Relaxed structures from a DFT study of a free-standing (100) film of 5 cation layers cut from body-centred tetragonal (P42/mnm) ZnO; indexed on a 5.5 × 5.5 × 3.3 Å cell, bare

They can include metastable forms, forms that only their symmetry keeps from distorting, and reference structures, such as a clean host or a free molecule. Many lattices were held, and may come from another functional. Learned potentials proposed many of the starting structures, and made any amorphous part.

A film (10 O and 10 Zn atoms), relaxed in r2SCAN+rVV10:
20
Lattice="3.2543 0 0 0 5.4922 0 0 0 25.6" pbc="T T F"
O 1.622 4.488 7.01
Zn 1.619 0.814 7.322
Zn 3.249 3.726 7.6
O 3.247 1.732 7.703
O 3.248 3.782 9.691
Zn 3.246 1.828 9.759
O 1.619 1.029 10.427
Zn 1.621 4.516 10.407
Zn 1.619 0.995 12.448
O 1.621 4.493 12.428
O 3.247 1.746 13.17
Zn 3.248 3.741 13.151
Zn 3.248 1.767 15.192
O 3.249 3.772 15.17
Zn 1.622 4.57 15.838
O 1.621 1.033 15.909
O 1.622 4.466 17.894
Zn 1.622 0.967 18
Zn 3.249 3.548 18.275
O 3.249 1.73 18.59
